Relaxed structures from a DFT study of an O vacancy holding one H in amorphous In-Ga-Zn oxide (In:Ga:Zn = 1:3:6)

They can include metastable forms and reference structures, such as a clean host or a free molecule. Learned potentials proposed many of the starting structures, and made any amorphous part.

A periodic cell (Ga21HIn7O83Zn42, charge +1), relaxed in r2SCAN:
154
Lattice="12.533 0 0 0 12.533 0 0 0 12.533" pbc="T T T"
Zn 12.224 8.645 0.055
Ga 12.405 5.506 0.227
Ga 5.661 9.892 0.163
Zn 8.13 0.586 0.341
Zn 10.577 2.607 0.272
Zn 9.822 10.304 0.298
O 1.663 5.092 0.442
In 8.172 4.56 0.455
Zn 2.642 11.134 0.503
O 11.693 10.441 0.838
O 6.175 4.967 0.997
O 3.84 7.5 0.958
O 8.298 9.442 1.018
O 11.395 4.241 1.126
O 8.941 6.382 1.051
O 8.495 2.583 1.181
O 11.213 1.052 1.297
O 12.109 7.071 1.271
Zn 4.754 0.843 1.488
Zn 2.652 6.181 1.619
O 1.861 9.679 1.555
O 6.733 0.336 1.719
O 3.058 12.493 1.838
O 5.139 10.165 1.888
Zn 10.445 6.438 2.123
Zn 5.141 4.069 2.209
Zn 0.24 10.372 2.421
Zn 7.318 1.962 2.65
In 3.471 9.036 2.639
O 5.028 2.321 2.746
Zn 8.019 8.773 2.718
Zn 12.118 3.991 2.933
Zn 6.122 11.468 2.918
Ga 11.407 0.801 3.068
Zn 0.281 7.303 3.118
O 4.128 5.334 3.18
O 0.281 12.156 3.235
H 8.374 4.998 3.322
O 2.087 6.902 3.369
Ga 2.11 12.379 3.391
O 9.621 7.795 3.575
O 9.752 0.26 3.705
O 11.549 5.803 3.678
O 1.339 3.942 3.796
O 11.364 2.458 3.93
Zn 5.265 6.655 3.944
O 7.066 7.433 3.926
O 12.404 9.106 3.853
O 7.506 10.377 3.875
Ga 2.511 5.247 4.215
Ga 8.53 6.291 4.172
O 5.083 0.069 4.333
Ga 4.224 1.758 4.33
O 4.471 8.428 4.289
O 2.557 10.783 4.299
O 2.447 1.333 4.406
O 7.666 2.319 4.456
Ga 8.975 11.381 4.483
Zn 9.551 2.188 4.63
Ga 10.775 8.734 4.676
Zn 0.992 2.564 5.129
Zn 1.184 9.777 5.297
In 6.346 8.988 5.355
O 10.055 10.216 5.435
Ga 11.288 5.845 5.516
O 4.632 3.032 5.59
O 9.411 5.751 5.747
Zn 3.776 11.397 5.657
Zn 6.385 12.387 5.715
Zn 6.538 2.882 5.887
O 3.057 5.495 5.924
O 11.505 7.621 5.944
Zn 3.517 7.44 5.986
O 8.252 12.055 6.041
O 5.48 7.123 6.13
O 12.491 1.28 6.317
O 5.47 10.683 6.261
O 12.053 4.549 6.452
O 2.17 8.602 6.481
O 9.479 2.727 6.64
O 7.096 4.552 6.716
Ga 3.635 3.893 6.943
O 7.759 9.27 6.928
O 0.23 10.521 6.918
O 3.444 0.2 7.018
O 1.914 3.185 6.966
Ga 8.915 4.484 7.026
Zn 11.421 2.747 7.112
O 6.423 1.23 7.189
Ga 6.02 5.919 7.339
Ga 9.208 10.615 7.271
Ga 12.153 12.245 7.292
Zn 11.726 8.802 7.402
Zn 1.932 1.315 7.49
In 8.539 0.89 7.625
O 10.373 12.131 7.732
Zn 0.815 4.559 7.947
Ga 4.763 0.94 8.046
Zn 6.427 10.494 7.97
O 4.564 5.111 8.138
Zn 1.697 9.295 8.131
O 10.054 9.247 8.292
O 4.117 2.578 8.467
Zn 8.373 8.205 8.453
O 0.667 0.467 8.734
O 9.354 5.124 8.72
O 6.985 6.757 8.694
O 7.979 11.456 8.658
O 11.952 3.427 8.878
O 5.206 9.566 9.046
O 0.055 8.376 9.081
O 1.643 5.791 9.192
O 9.268 1.629 9.35
O 2.364 10.413 9.443
Zn 3.506 6.031 9.537
O 6.991 3.72 9.628
O 4.84 12.374 9.587
Zn 5.061 3.669 9.7
Ga 7.791 5.383 9.687
Ga 4.077 10.633 9.942
Zn 0.173 2.05 9.981
Zn 10.75 4.417 10.023
Zn 11.007 9.434 10.018
Zn 0.965 11.532 9.999
Zn 10.302 0.164 10.101
Ga 0.539 6.936 10.139
Zn 6.035 8.221 10.119
O 7.959 8.878 10.247
Ga 8.198 2.576 10.448
O 11.622 11.238 10.432
Zn 8.023 10.837 10.547
O 4.267 7.388 10.598
O 1.792 2.594 10.833
O 11.881 5.742 10.99
O 4.225 4.728 11.083
Ga 5.712 0.321 11.168
O 11.372 1.468 11.243
O 7.144 1.412 11.345
O 9.385 3.708 11.357
O 7.497 5.985 11.363
Zn 2.455 4.164 11.526
O 1.176 7.904 11.57
Zn 2.61 1.176 11.669
O 10.425 8.666 11.683
O 6.434 11.224 11.669
Zn 2.998 8.342 11.846
O 3.922 10.167 11.794
O 9.252 11.893 11.799
O 1.472 12.166 11.844
In 8.446 7.844 12.105
O 4.407 1.089 12.154
In 5.269 6.319 12.234
O 6.256 8.226 12.223
In 11.953 12.316 12.384

A periodic cell (Ga21HIn7O83Zn42, charge +1), relaxed in HSE06:
154
Lattice="12.533 0 0 0 12.533 0 0 0 12.533" pbc="T T T"
Zn 12.205 8.626 0.055
Ga 5.643 9.891 0.145
Ga 12.405 5.495 0.227
Zn 8.106 0.571 0.328
Zn 10.565 2.602 0.297
Zn 9.832 10.294 0.288
In 8.159 4.565 0.432
O 1.66 5.093 0.439
Zn 2.646 11.134 0.518
O 11.701 10.436 0.839
O 3.841 7.493 0.945
O 6.162 4.951 0.951
O 8.945 6.364 1.028
O 8.325 9.413 1.021
O 11.405 4.234 1.131
O 8.492 2.603 1.163
O 11.187 1.022 1.3
O 12.106 7.055 1.273
Zn 4.756 0.869 1.482
Zn 2.638 6.192 1.613
O 1.889 9.684 1.584
O 6.732 0.34 1.721
O 3.066 12.506 1.838
O 5.141 10.166 1.872
Zn 10.441 6.413 2.114
Zn 5.135 4.09 2.198
Zn 0.25 10.367 2.426
Zn 7.328 1.971 2.637
In 3.504 9.017 2.616
O 5.038 2.34 2.74
Zn 8.03 8.773 2.729
Zn 12.119 3.982 2.947
Zn 6.128 11.464 2.91
Ga 11.405 0.789 3.067
Zn 0.272 7.294 3.126
O 4.137 5.34 3.187
O 0.295 12.165 3.209
H 8.392 5.015 3.317
O 2.076 6.88 3.363
Ga 2.119 12.387 3.388
O 9.629 7.787 3.576
O 9.765 0.241 3.723
O 11.543 5.796 3.687
O 1.347 3.937 3.798
O 11.363 2.442 3.922
O 7.074 7.434 3.948
O 12.402 9.101 3.856
O 7.508 10.378 3.875
Zn 5.268 6.652 3.98
Ga 2.518 5.24 4.207
Ga 8.538 6.3 4.186
O 5.1 0.081 4.328
Ga 4.242 1.764 4.319
O 4.473 8.43 4.277
O 2.547 10.814 4.322
O 2.469 1.341 4.393
O 7.676 2.334 4.443
Ga 8.975 11.372 4.493
Zn 9.556 2.174 4.641
Ga 10.778 8.727 4.673
Zn 1.021 2.558 5.132
Zn 1.19 9.786 5.304
In 6.343 8.986 5.355
O 10.043 10.197 5.432
Ga 11.285 5.842 5.521
O 4.644 3.027 5.59
Zn 3.783 11.418 5.66
Zn 6.387 12.386 5.72
O 9.413 5.744 5.751
Zn 6.552 2.885 5.883
O 3.068 5.489 5.91
O 11.5 7.616 5.942
Zn 3.5 7.436 5.99
O 8.252 12.051 6.042
O 5.473 7.129 6.13
O 5.474 10.678 6.247
O 12.506 1.279 6.329
O 12.047 4.556 6.465
O 2.174 8.614 6.493
O 9.478 2.724 6.651
O 7.1 4.559 6.712
Ga 3.645 3.889 6.936
O 7.753 9.265 6.921
O 0.22 10.523 6.925
O 3.453 0.215 7.026
O 1.926 3.188 6.973
Ga 8.914 4.479 7.027
Zn 11.427 2.751 7.116
O 6.434 1.225 7.193
Ga 6.021 5.921 7.333
Ga 9.206 10.611 7.27
Ga 12.149 12.246 7.3
Zn 11.714 8.796 7.402
Zn 1.928 1.312 7.497
In 8.544 0.872 7.63
O 10.368 12.127 7.707
Ga 4.771 0.953 8.046
Zn 0.815 4.556 7.954
Zn 6.427 10.485 7.956
O 4.564 5.119 8.124
Zn 1.678 9.309 8.138
O 10.048 9.248 8.29
O 4.133 2.588 8.462
Zn 8.369 8.209 8.452
O 0.657 0.469 8.74
O 9.348 5.127 8.715
O 6.987 6.75 8.683
O 7.981 11.445 8.65
O 11.953 3.427 8.889
O 0.049 8.372 9.078
O 5.215 9.585 9.062
O 1.64 5.805 9.192
O 9.248 1.61 9.354
O 2.366 10.439 9.433
Zn 3.507 6.028 9.529
O 6.992 3.727 9.63
O 4.838 12.386 9.586
Zn 5.065 3.683 9.697
Ga 7.791 5.385 9.684
Ga 4.073 10.648 9.936
Zn 0.166 2.053 10.002
Zn 10.745 4.43 10.019
Zn 11.008 9.44 10.014
Zn 0.963 11.546 10.013
Zn 10.285 0.169 10.145
Ga 0.536 6.939 10.142
Zn 6.035 8.221 10.116
O 7.957 8.867 10.251
Ga 8.193 2.577 10.442
O 11.618 11.241 10.449
Zn 7.996 10.826 10.541
O 4.272 7.385 10.593
O 1.778 2.589 10.871
O 11.887 5.745 10.993
O 4.218 4.739 11.073
Ga 5.701 0.33 11.166
O 7.137 1.413 11.335
O 11.368 1.462 11.266
O 9.367 3.717 11.342
O 7.494 6 11.35
Zn 2.462 4.16 11.534
O 1.172 7.915 11.563
Zn 2.596 1.174 11.707
O 10.42 8.658 11.671
O 6.414 11.231 11.669
Zn 3 8.338 11.831
O 3.913 10.171 11.784
O 9.23 11.873 11.794
O 1.463 12.164 11.865
O 4.405 1.103 12.15
In 8.444 7.841 12.106
In 5.271 6.327 12.22
O 6.251 8.23 12.223
In 11.957 12.311 12.397

A periodic cell (Ga21HIn7O83Zn42, charge +1), relaxed in r2SCAN:
154
Lattice="12.533 0 0 0 12.533 0 0 0 12.533" pbc="T T T"
Zn 12.191 8.665 0.055
Zn 10.738 2.576 0.175
Ga 12.384 5.526 0.218
Ga 5.716 9.823 0.164
Zn 8.18 0.621 0.36
O 1.655 5.145 0.406
Zn 9.8 10.337 0.369
In 8.26 4.496 0.509
Zn 2.741 11.135 0.549
O 6.213 4.916 0.826
O 3.783 7.49 0.927
O 8.161 9.477 0.9
O 11.681 10.43 0.88
O 11.474 4.17 1.062
O 11.139 0.985 1.244
O 8.459 2.506 1.214
O 12.025 7.08 1.235
Zn 4.772 1.038 1.479
O 1.902 9.704 1.578
O 6.707 0.308 1.7
Zn 2.725 6.063 1.654
O 3.152 0.008 1.839
O 5.151 10.068 1.885
O 8.796 5.758 2.102
Zn 10.38 6.738 2.249
Zn 0.272 10.361 2.452
Zn 7.228 1.944 2.602
Zn 5.686 4.364 2.596
In 3.471 8.918 2.645
Zn 8.055 8.835 2.68
O 5.18 2.481 2.762
Zn 12.119 4.088 2.894
Zn 6.041 11.461 2.883
Ga 11.443 0.831 3.007
O 4.112 5.372 3.113
Zn 0.309 7.364 3.08
O 9.922 8.453 3.074
O 0.334 12.205 3.154
O 2.122 6.974 3.328
Ga 2.164 12.414 3.371
O 11.607 5.9 3.635
O 9.781 0.356 3.736
Ga 7.863 5.674 3.747
O 1.33 4.041 3.801
O 7.189 7.495 3.843
O 7.509 10.459 3.843
O 11.473 2.479 3.892
Zn 5.341 6.619 4.027
O 0.013 9.14 3.95
Ga 2.534 5.319 4.211
O 5.123 0.151 4.33
O 2.491 1.412 4.338
Ga 4.274 1.847 4.278
H 7.623 3.485 4.254
O 4.511 8.392 4.318
O 2.591 10.847 4.318
O 7.691 2.523 4.476
Ga 8.974 11.44 4.462
Ga 10.795 8.888 4.579
Zn 9.693 2.132 4.709
Zn 0.973 2.569 5.019
O 9.227 5.367 5.293
In 6.436 8.981 5.289
Zn 1.277 9.802 5.344
Ga 11.057 5.851 5.377
O 10.088 10.341 5.446
O 4.632 3.083 5.596
Zn 3.805 11.432 5.666
Zn 6.374 12.355 5.733
O 3.102 5.554 5.914
O 11.123 7.63 5.89
Zn 3.614 7.487 6.027
O 8.254 12.174 5.993
Zn 6.437 2.847 6.174
O 5.598 7.107 6.153
O 5.485 10.657 6.218
O 12.513 1.269 6.292
O 11.804 4.649 6.494
O 2.22 8.598 6.522
O 9.492 2.648 6.624
O 1.881 3.252 6.921
Ga 3.611 3.952 6.938
O 7.12 4.467 6.93
Ga 8.975 4.46 6.924
O 7.787 9.313 6.895
O 0.219 10.485 6.932
O 3.425 0.227 7.018
Zn 11.443 2.742 7.1
O 6.396 1.19 7.25
Zn 11.672 8.724 7.334
Ga 9.246 10.634 7.251
Ga 12.169 12.22 7.286
Zn 1.893 1.356 7.386
Ga 6.077 5.917 7.411
In 8.545 0.879 7.667
Zn 0.727 4.635 7.85
O 10.392 12.144 7.764
Zn 6.428 10.477 7.946
Ga 4.706 0.94 8.102
O 4.563 5.155 8.145
Zn 1.656 9.268 8.156
O 10.049 9.265 8.293
O 4.171 2.634 8.446
Zn 8.36 8.249 8.426
O 9.416 5.094 8.636
O 7.968 11.484 8.611
O 0.708 0.452 8.694
O 7.024 6.753 8.809
O 11.989 3.407 8.851
O 0.003 8.35 9.024
O 5.16 9.568 8.979
O 1.589 5.828 9.11
O 9.288 1.663 9.364
Zn 3.436 6.033 9.521
O 2.351 10.36 9.482
O 4.785 12.374 9.628
Zn 5.091 3.72 9.706
Ga 7.972 5.429 9.755
Zn 0.256 2.042 9.924
O 7.017 3.858 9.903
Zn 10.778 4.379 9.999
Zn 11.04 9.461 9.985
Ga 4.068 10.611 9.954
Zn 1.008 11.556 9.994
Zn 10.353 0.188 10.094
Ga 0.499 6.933 10.112
Zn 5.941 8.21 10.063
O 7.858 9.01 10.148
O 11.664 11.238 10.429
Ga 8.213 2.57 10.499
Zn 8.023 10.953 10.522
O 4.191 7.395 10.585
O 1.85 2.564 10.811
O 4.164 4.751 11.05
O 11.863 5.735 10.97
Ga 5.698 0.298 11.206
O 11.493 1.423 11.206
O 7.182 1.325 11.296
O 9.484 3.604 11.405
O 8.216 6.032 11.467
O 1.112 7.941 11.53
Zn 2.431 4.133 11.557
Zn 2.628 1.147 11.689
O 10.397 8.734 11.664
O 6.411 11.187 11.651
Zn 2.931 8.37 11.836
O 3.952 10.135 11.802
O 9.274 11.902 11.799
In 8.41 8.03 11.922
O 1.525 12.128 11.869
O 4.437 1.179 12.144
O 6.237 8.118 12.136
In 5.119 6.289 12.273
In 12.001 12.263 12.378

A periodic cell (Ga21HIn7O83Zn42, charge +1), relaxed in HSE06:
154
Lattice="12.533 0 0 0 12.533 0 0 0 12.533" pbc="T T T"
Zn 12.17 8.647 0.056
Ga 5.683 9.822 0.141
Zn 10.738 2.576 0.187
Ga 12.391 5.52 0.22
Zn 9.808 10.329 0.345
Zn 8.158 0.623 0.35
O 1.658 5.148 0.402
In 8.248 4.503 0.503
Zn 2.735 11.129 0.564
O 6.21 4.934 0.8
O 3.784 7.479 0.912
O 8.195 9.439 0.899
O 11.688 10.427 0.878
O 11.497 4.161 1.064
O 11.119 0.967 1.246
O 8.437 2.519 1.198
O 12.028 7.066 1.239
Zn 4.771 1.04 1.479
O 1.926 9.702 1.611
O 6.7 0.305 1.7
Zn 2.728 6.055 1.655
O 3.147 0.017 1.84
O 5.145 10.064 1.867
O 8.801 5.738 2.099
Zn 10.389 6.714 2.264
Zn 0.28 10.361 2.455
Zn 7.225 1.943 2.596
Zn 5.671 4.364 2.563
In 3.497 8.886 2.622
Zn 8.075 8.829 2.687
O 5.181 2.483 2.758
Zn 12.124 4.077 2.905
Zn 6.052 11.447 2.873
Ga 11.438 0.824 3.004
O 4.112 5.373 3.109
Zn 0.31 7.361 3.09
O 9.928 8.421 3.094
O 0.34 12.215 3.131
O 2.121 6.959 3.323
Ga 2.165 12.424 3.373
O 9.79 0.339 3.747
Ga 7.871 5.675 3.744
O 11.617 5.89 3.651
O 1.34 4.037 3.803
O 7.516 10.456 3.84
O 11.471 2.465 3.888
O 7.191 7.494 3.851
O 0.008 9.139 3.952
Zn 5.343 6.606 4.054
H 7.622 3.477 4.247
Ga 2.541 5.312 4.205
O 5.136 0.16 4.326
O 2.505 1.421 4.329
Ga 4.285 1.849 4.276
O 4.511 8.387 4.305
O 2.572 10.886 4.349
O 7.697 2.523 4.468
Ga 8.976 11.432 4.47
Ga 10.798 8.878 4.585
Zn 9.696 2.121 4.715
Zn 0.994 2.567 5.026
O 9.233 5.366 5.301
In 6.437 8.973 5.282
Zn 1.274 9.812 5.347
Ga 11.059 5.849 5.387
O 10.079 10.325 5.444
O 4.639 3.078 5.597
Zn 3.814 11.45 5.67
Zn 6.379 12.354 5.735
O 3.118 5.551 5.899
O 11.133 7.624 5.893
Zn 3.6 7.493 6.016
O 8.259 12.171 5.994
Zn 6.446 2.852 6.173
O 5.596 7.115 6.155
O 5.494 10.651 6.197
O 12.522 1.274 6.306
O 11.804 4.652 6.505
O 2.223 8.613 6.527
O 9.489 2.645 6.631
O 1.895 3.256 6.932
Ga 3.621 3.952 6.932
O 7.121 4.476 6.927
Ga 8.972 4.456 6.925
O 7.784 9.308 6.883
O 0.209 10.493 6.938
O 3.439 0.243 7.026
Zn 11.443 2.748 7.112
O 6.409 1.191 7.248
Ga 9.244 10.633 7.248
Zn 11.663 8.726 7.338
Ga 12.165 12.226 7.295
Zn 1.894 1.354 7.396
Ga 6.078 5.922 7.406
In 8.551 0.864 7.67
O 10.387 12.143 7.743
Zn 0.73 4.629 7.861
Zn 6.428 10.467 7.926
Ga 4.72 0.953 8.101
O 4.565 5.162 8.134
Zn 1.64 9.287 8.155
O 10.043 9.27 8.29
O 4.193 2.644 8.443
Zn 8.357 8.253 8.418
O 9.41 5.095 8.633
O 7.968 11.476 8.599
O 0.7 0.458 8.7
O 7.026 6.747 8.804
O 11.99 3.408 8.865
O 0.002 8.349 9.022
O 5.163 9.589 8.987
O 1.586 5.84 9.115
O 9.267 1.647 9.367
Zn 3.438 6.031 9.511
O 2.352 10.394 9.463
O 4.789 12.387 9.625
Zn 5.099 3.735 9.706
Ga 7.973 5.431 9.755
Zn 0.252 2.044 9.943
O 7.024 3.863 9.902
Ga 4.062 10.63 9.944
Zn 10.776 4.394 10.001
Zn 11.043 9.469 9.978
Zn 1.002 11.569 10.01
Zn 10.336 0.193 10.137
Ga 0.496 6.939 10.115
Zn 5.936 8.216 10.051
O 7.854 9.004 10.142
O 11.659 11.243 10.447
Ga 8.21 2.572 10.498
Zn 7.993 10.948 10.514
O 4.193 7.394 10.576
O 1.836 2.559 10.853
O 4.166 4.765 11.045
O 11.869 5.74 10.976
Ga 5.688 0.306 11.205
O 11.492 1.417 11.225
O 7.169 1.331 11.286
O 9.472 3.608 11.405
O 8.223 6.041 11.462
O 1.106 7.953 11.523
Zn 2.444 4.131 11.563
O 10.391 8.726 11.647
Zn 2.613 1.149 11.736
O 6.389 11.192 11.651
Zn 2.929 8.362 11.82
O 3.935 10.138 11.789
O 9.248 11.892 11.79
In 8.405 8.033 11.907
O 1.514 12.126 11.89
O 4.432 1.182 12.145
O 6.231 8.127 12.124
In 5.12 6.302 12.257
In 12.004 12.261 12.392

A periodic cell (Ga21HIn7O83Zn42, charge +1), relaxed in r2SCAN:
154
Lattice="12.533 0 0 0 12.533 0 0 0 12.533" pbc="T T T"
Zn 12.162 8.677 0.079
Ga 5.552 9.891 0.125
Ga 12.378 5.528 0.168
Zn 10.603 2.574 0.308
Zn 9.802 10.361 0.326
Zn 8.097 0.595 0.37
O 1.607 5.09 0.378
Zn 2.607 11.141 0.534
In 8.172 4.42 0.584
O 6.107 4.646 0.558
O 3.702 7.594 0.884
O 11.663 10.479 0.876
O 11.363 4.301 1.146
O 8.369 9.334 1.063
O 8.552 2.43 1.224
O 11.963 7.058 1.239
O 11.468 1.143 1.336
Zn 4.732 0.82 1.539
Zn 2.606 6.177 1.545
O 1.794 9.717 1.595
H 6.221 6.946 1.696
O 6.702 0.299 1.75
O 5.074 10.132 1.873
O 3.02 12.498 1.866
Zn 5.092 4.018 1.978
Zn 10.493 6.142 2.111
O 8.743 5.464 2.366
Zn 0.183 10.393 2.479
Zn 7.294 1.893 2.707
O 5.061 2.336 2.746
In 3.379 9.043 2.708
Zn 8.021 8.747 2.796
Zn 12.221 3.963 2.926
O 4.073 5.337 2.863
Zn 6.093 11.403 2.919
Ga 11.429 0.816 3.109
Zn 5.413 6.876 3.067
Zn 0.273 7.315 3.065
O 2.096 6.947 3.308
O 0.267 12.133 3.369
Ga 2.101 12.368 3.431
O 9.692 7.792 3.494
O 9.727 0.282 3.613
O 11.7 5.779 3.691
O 1.436 3.936 3.78
O 11.377 2.488 3.944
O 12.412 9.078 3.886
O 7.515 10.368 3.858
Ga 8.6 6.281 4.034
Ga 2.627 5.274 4.109
O 7.138 7.369 4.111
O 4.552 8.248 4.201
O 5.102 0.083 4.327
Ga 4.248 1.776 4.325
O 2.605 10.752 4.306
O 2.478 1.317 4.442
O 7.694 2.508 4.429
Ga 8.982 11.402 4.437
Zn 9.56 2.313 4.589
Ga 10.756 8.723 4.663
Zn 1.077 2.615 5.159
Zn 1.205 9.746 5.293
In 6.336 8.909 5.402
O 10.074 10.245 5.391
O 9.433 5.459 5.476
Ga 11.319 5.798 5.484
O 4.66 3.019 5.603
Zn 3.805 11.442 5.666
Zn 6.403 12.389 5.714
O 3.213 5.48 5.81
Zn 6.557 2.958 5.897
Zn 3.621 7.416 5.923
O 11.324 7.572 5.982
O 8.28 12.1 5.993
O 5.494 10.68 6.21
O 0.016 1.298 6.314
O 2.165 8.511 6.428
O 12.074 4.54 6.477
O 9.476 2.73 6.648
O 5.436 7.472 6.638
O 7.083 4.639 6.79
Ga 3.693 3.937 6.937
O 7.804 9.317 6.919
O 0.249 10.514 6.893
O 3.479 0.223 7.047
O 1.971 3.217 6.99
Ga 8.906 4.491 7.017
Zn 11.425 2.737 7.087
O 6.447 1.262 7.169
Ga 9.236 10.65 7.232
Ga 12.182 12.245 7.262
Zn 11.739 8.798 7.369
Zn 1.95 1.329 7.482
Ga 6.049 6.022 7.469
In 8.56 0.917 7.607
O 10.399 12.159 7.701
Zn 6.446 10.513 7.927
Zn 0.817 4.53 7.983
Ga 4.797 0.998 8.059
Zn 1.756 9.252 8.071
O 4.565 5.164 8.162
O 10.078 9.287 8.273
Zn 8.38 8.267 8.448
O 4.212 2.65 8.485
O 7.976 11.527 8.613
O 0.691 0.446 8.716
O 9.401 5.125 8.701
O 11.952 3.378 8.873
O 7.054 6.769 8.905
O 0.064 8.384 9.048
O 5.194 9.674 9.028
O 1.61 5.769 9.239
O 9.247 1.649 9.363
O 2.338 10.368 9.424
Zn 3.477 6.091 9.521
O 4.779 12.451 9.626
Zn 5.094 3.775 9.743
O 7.029 3.875 9.853
Ga 7.976 5.453 9.866
Ga 4.038 10.704 9.916
Zn 0.176 1.998 9.965
Zn 10.754 4.344 10.027
Zn 5.953 8.257 10.029
Zn 11.031 9.479 9.979
Zn 0.96 11.512 9.981
Zn 10.294 0.192 10.121
Ga 0.483 6.945 10.119
O 7.909 9.049 10.163
O 11.618 11.267 10.449
Ga 8.191 2.579 10.492
Zn 7.963 10.985 10.511
O 4.205 7.458 10.583
O 1.785 2.587 10.797
O 11.816 5.747 10.953
O 4.157 4.834 11.067
Ga 5.66 0.351 11.213
O 7.13 1.39 11.338
O 11.378 1.457 11.255
O 9.429 3.633 11.431
Zn 2.402 4.203 11.423
O 8.153 6.047 11.605
O 1.078 7.904 11.581
O 10.407 8.742 11.649
Zn 2.608 1.201 11.676
O 6.388 11.247 11.704
Zn 2.897 8.407 11.764
O 3.858 10.214 11.768
O 9.221 11.914 11.823
O 1.494 12.166 11.817
In 8.4 8.068 11.948
O 6.224 8.26 12.083
O 4.387 1.137 12.216
In 5.163 6.401 12.345
In 11.999 12.33 12.399

A periodic cell (Ga21HIn7O83Zn42, charge +1), relaxed in HSE06:
154
Lattice="12.533 0 0 0 12.533 0 0 0 12.533" pbc="T T T"
Zn 12.137 8.656 0.073
Ga 5.537 9.891 0.109
Ga 12.387 5.527 0.17
Zn 10.597 2.579 0.312
Zn 9.807 10.352 0.314
Zn 8.078 0.598 0.357
O 1.613 5.103 0.392
Zn 2.609 11.136 0.539
In 8.156 4.434 0.575
O 6.103 4.678 0.561
O 3.705 7.594 0.883
O 11.667 10.475 0.869
O 11.379 4.299 1.149
O 8.391 9.304 1.056
O 8.528 2.452 1.205
O 11.964 7.047 1.242
O 11.423 1.115 1.329
Zn 4.74 0.832 1.533
Zn 2.608 6.191 1.563
O 1.819 9.722 1.62
O 6.702 0.301 1.75
H 6.224 6.972 1.694
O 5.075 10.143 1.856
O 3.027 12.507 1.857
Zn 5.08 4.028 1.97
Zn 10.506 6.1 2.116
O 8.738 5.463 2.359
Zn 0.187 10.388 2.475
Zn 7.294 1.905 2.698
O 5.067 2.348 2.74
In 3.405 9.061 2.705
Zn 8.03 8.741 2.792
Zn 12.227 3.95 2.943
O 4.072 5.338 2.87
Zn 6.114 11.397 2.909
Ga 11.429 0.806 3.101
Zn 5.414 6.87 3.079
Zn 0.266 7.31 3.077
O 2.085 6.929 3.321
O 0.282 12.143 3.334
Ga 2.112 12.371 3.421
O 9.693 7.784 3.501
O 9.743 0.265 3.634
O 11.698 5.769 3.702
O 1.446 3.929 3.784
O 7.529 10.366 3.848
O 11.376 2.47 3.935
O 12.406 9.078 3.886
Ga 8.601 6.281 4.027
Ga 2.627 5.27 4.113
O 7.142 7.365 4.117
O 4.554 8.259 4.192
O 5.119 0.091 4.321
Ga 4.266 1.776 4.319
O 2.605 10.769 4.311
O 2.499 1.317 4.425
O 7.697 2.489 4.43
Ga 8.986 11.391 4.448
Zn 9.562 2.274 4.606
Ga 10.755 8.717 4.661
Zn 1.107 2.603 5.162
Zn 1.21 9.751 5.296
In 6.337 8.895 5.404
O 10.067 10.228 5.393
O 9.425 5.465 5.479
Ga 11.306 5.799 5.49
O 4.668 3.013 5.603
Zn 3.819 11.452 5.661
Zn 6.409 12.389 5.716
O 3.218 5.474 5.807
Zn 6.566 2.959 5.896
Zn 3.614 7.415 5.927
O 11.329 7.57 5.977
O 8.284 12.095 5.996
O 5.505 10.672 6.19
O 0.027 1.295 6.322
O 2.178 8.531 6.435
O 12.058 4.551 6.489
O 5.441 7.457 6.622
O 9.477 2.725 6.658
O 7.089 4.638 6.793
Ga 3.7 3.933 6.933
O 7.801 9.311 6.911
O 0.241 10.518 6.894
O 3.49 0.233 7.044
O 1.979 3.218 6.994
Ga 8.908 4.486 7.015
Zn 11.433 2.74 7.094
O 6.456 1.254 7.175
Ga 9.232 10.648 7.233
Ga 12.177 12.247 7.268
Zn 11.721 8.797 7.369
Zn 1.949 1.322 7.482
Ga 6.051 6.017 7.467
In 8.562 0.902 7.613
O 10.394 12.158 7.682
Zn 6.444 10.502 7.912
Zn 0.818 4.537 7.978
Ga 4.803 1.005 8.055
Zn 1.73 9.266 8.075
O 4.567 5.164 8.155
O 10.069 9.291 8.272
Zn 8.375 8.271 8.446
O 4.223 2.653 8.482
O 7.977 11.517 8.605
O 0.684 0.453 8.719
O 9.393 5.125 8.698
O 11.961 3.382 8.882
O 7.054 6.762 8.899
O 0.056 8.387 9.044
O 5.199 9.686 9.037
O 1.606 5.803 9.211
O 9.227 1.637 9.364
O 2.34 10.397 9.409
Zn 3.475 6.078 9.522
O 4.78 12.457 9.62
Zn 5.097 3.782 9.741
O 7.03 3.88 9.861
Ga 7.975 5.453 9.864
Ga 4.035 10.714 9.909
Zn 0.18 2.008 9.982
Zn 10.755 4.361 10.02
Zn 5.945 8.255 10.024
Zn 11.031 9.489 9.973
Zn 0.959 11.529 9.99
Ga 0.484 6.952 10.116
Zn 10.278 0.2 10.155
O 7.902 9.04 10.164
Ga 8.189 2.583 10.491
Zn 7.938 10.977 10.505
O 11.615 11.275 10.457
O 4.208 7.447 10.586
O 1.769 2.584 10.861
O 11.833 5.749 10.956
O 4.155 4.836 11.069
Ga 5.65 0.358 11.205
O 7.122 1.391 11.322
O 11.378 1.454 11.266
O 9.418 3.642 11.426
Zn 2.421 4.189 11.466
O 8.16 6.054 11.598
O 1.073 7.917 11.571
O 10.398 8.736 11.633
Zn 2.591 1.194 11.733
O 6.367 11.253 11.697
Zn 2.898 8.398 11.76
O 3.849 10.214 11.756
O 9.203 11.903 11.819
O 1.478 12.161 11.838
In 8.396 8.068 11.939
O 6.219 8.265 12.079
O 4.388 1.148 12.212
In 5.157 6.417 12.345
In 11.992 12.326 12.4
